Relaxed surfaces of TlY3F10 (Fm-3m)

Miller indices refer to the conventional cell with roughly a = 11.6 Å. A slab's termination, or an adsorbate's site, needn't be the most stable one. Unless it was free, the lattice is the bulk crystal's, which may come from another functional.

A (111) slab (40 F, 4 Tl and 12 Y atoms), relaxed in r2SCAN:
56
Lattice="8.2046 0 0 -4.1023 7.1054 0 0 0 27.2184" pbc="T T F"
F 0 1.846 7.613
F -2.503 6.182 7.613
F 2.503 6.182 7.613
F 4.102 0.755 7.965
F 2.705 3.175 7.965
F 5.5 3.175 7.965
Y 1.937 1.118 8.53
Y 6.268 1.118 8.53
Tl 0 4.737 8.492
Y 4.102 4.869 8.53
F 0 0 9.369
F 2.761 0.023 10.245
F 5.443 0.023 10.245
F 1.4 2.38 10.245
F 6.804 2.38 10.245
F 2.741 4.703 10.245
F 5.463 4.703 10.245
F 0 4.737 11.32
Tl 0 0 11.992
Y -1.969 3.6 11.99
Y 1.969 3.6 11.99
Y 0 7.01 11.99
F 2.744 1.584 12.464
F 5.461 1.584 12.464
F 4.102 3.937 12.464
F 0 2.667 12.862
F -1.792 5.772 12.862
F 1.792 5.772 12.862
F -1.792 3.702 14.356
F 1.792 3.702 14.356
F 0 6.807 14.356
F 1.359 0.784 14.755
F 6.846 0.784 14.755
F 4.102 5.537 14.755
Tl 4.102 2.368 15.226
Y 0 2.464 15.229
Y -1.969 5.874 15.229
Y 1.969 5.874 15.229
F 0 4.737 15.898
F -1.341 2.346 16.973
F 1.341 2.346 16.973
F -2.741 4.771 16.973
F 2.741 4.771 16.973
F -1.4 7.094 16.973
F 1.4 7.094 16.973
F 4.102 2.368 17.849
Y 2.165 1.25 18.689
Y 6.039 1.25 18.689
Y 4.102 4.605 18.689
Tl 0 4.737 18.727
F 0 1.614 19.253
F -2.705 6.299 19.253
F 2.705 6.299 19.253
F 4.102 0.522 19.605
F 2.503 3.292 19.605
F 5.701 3.292 19.605
